Relaxed point defects in PtFe2 (Cmmm)

Each is one defect in a periodic cell, named by the atoms that it adds and removes. Nearby atoms may have rearranged, and its site needn't be the most stable one. Unless it was free, the lattice is the bulk crystal's, which may come from another functional.

One interstitial H atom (Fe24HPt12, net moment 76.7 μB), relaxed in r2SCAN with the lattice free:
37
Lattice="0 0 7.6381 -5.8814 5.3938 -19.0954 -5.8815 -5.3938 19.0954" pbc="T T T"
Pt -7.793 3.599 -11.435
Pt -4.003 3.599 -11.435
Fe -5.898 3.561 -9.533
Pt -7.793 3.599 -7.631
Pt -4.003 3.599 -7.631
Fe -7.911 1.795 -5.714
H -5.898 1.795 -5.714
Fe -3.885 1.795 -5.714
Fe -5.898 3.652 -5.714
Fe -5.898 1.795 -3.786
Fe -7.897 1.795 -1.895
Fe -3.899 1.795 -1.895
Fe -0.017 0.002 0.025
Fe -5.898 1.795 -0.004
Fe -5.898 -0.062 1.924
Fe -9.774 -0.005 1.924
Fe -2.022 -0.005 1.924
Pt -7.793 -0.008 3.841
Pt -4.003 -0.008 3.841
Fe -0.017 0.002 3.823
Fe -9.781 0.001 5.743
Fe -5.898 0.029 5.743
Fe -2.015 0.001 5.743
Fe -5.898 -1.805 7.642
Pt -7.793 -0.008 7.645
Pt -4.003 -0.008 7.645
Fe -7.897 -1.805 9.562
Fe -3.9 -1.805 9.562
Fe -5.898 -1.805 11.482
Fe -5.898 -3.599 13.381
Fe -7.904 -1.799 13.381
Fe -3.893 -1.799 13.381
Pt -7.796 -3.599 15.288
Pt -4 -3.599 15.288
Fe -5.898 -3.599 17.2
Pt -7.796 -3.599 19.112
Pt -4 -3.599 19.112
